Relaxed crystal structures

Li2Cr2Si2O11 (R3), relaxed in r2SCAN:
{"group": "R3", "cell": {"a": 4.981, "c": 33.962}, "sites": [["Li", "3a", 0, 0, 0.3334], ["Li", "3a", 0, 0, 0.6666], ["Cr", "3a", 0, 0, 0.0522], ["Cr", "3a", 0, 0, 0.9477], ["Si", "3a", 0, 0, 0.1508], ["Si", "3a", 0, 0, 0.8491], ["O", "3a", 0, 0, 0.1033], ["O", "3a", 0, 0, 0.8966], ["O", "9b", 0.4025, 0, 0.4999], ["O", "9b", 0.3039, 0.0002, 0.0358], ["O", "9b", 0.6962, -0.0003, 0.9642]]}

Li2Cr2Si2O11 (P1), relaxed in r2SCAN:
{"group": "P1", "cell": {"a": 4.999, "b": 4.998, "c": 11.42, "alpha": 77.99, "beta": 101.86, "gamma": 120.96}, "sites": [["Li", "1a", 0.1168, 0.7337, 0.5], ["Li", "1a", 0.4501, 0.4012, 0.5004], ["Cr", "1a", 0.8314, 0.0161, 0.66], ["Cr", "1a", 0.7317, 0.1152, 0.3402], ["Si", "1a", 1.0304, 1.0129, 0.9541], ["Si", "1a", 0.7292, 0.313, 0.0461], ["O", "1a", 0.8709, 0.9578, 0.8169], ["O", "1a", 0.6725, 0.1517, 0.1834], ["O", "1a", 0.8563, 0.6841, 0.0389], ["O", "1a", 0.4013, 0.1398, 0.9614], ["O", "1a", 0.9882, 0.2716, 1], ["O", "1a", 0.1205, 0.0351, 0.6101], ["O", "1a", 0.819, 0.3365, 0.6101], ["O", "1a", 0.5092, 0.7255, 0.6092], ["O", "1a", 0.4454, 0.0995, 0.3913], ["O", "1a", 0.7479, 0.7972, 0.3918], ["O", "1a", 0.0546, 0.4085, 0.3884]]}

Li2Cr2O7 (P-31m), relaxed in r2SCAN:
{"group": "P-31m", "cell": {"a": 4.955, "c": 7.03}, "sites": [["Li", "2c", "1/3", "2/3", 0], ["Cr", "2e", 0, 0, 0.2528], ["O", "1b", 0, 0, 0.5], ["O", "6k", 0.3054, 0, 0.1733]]}
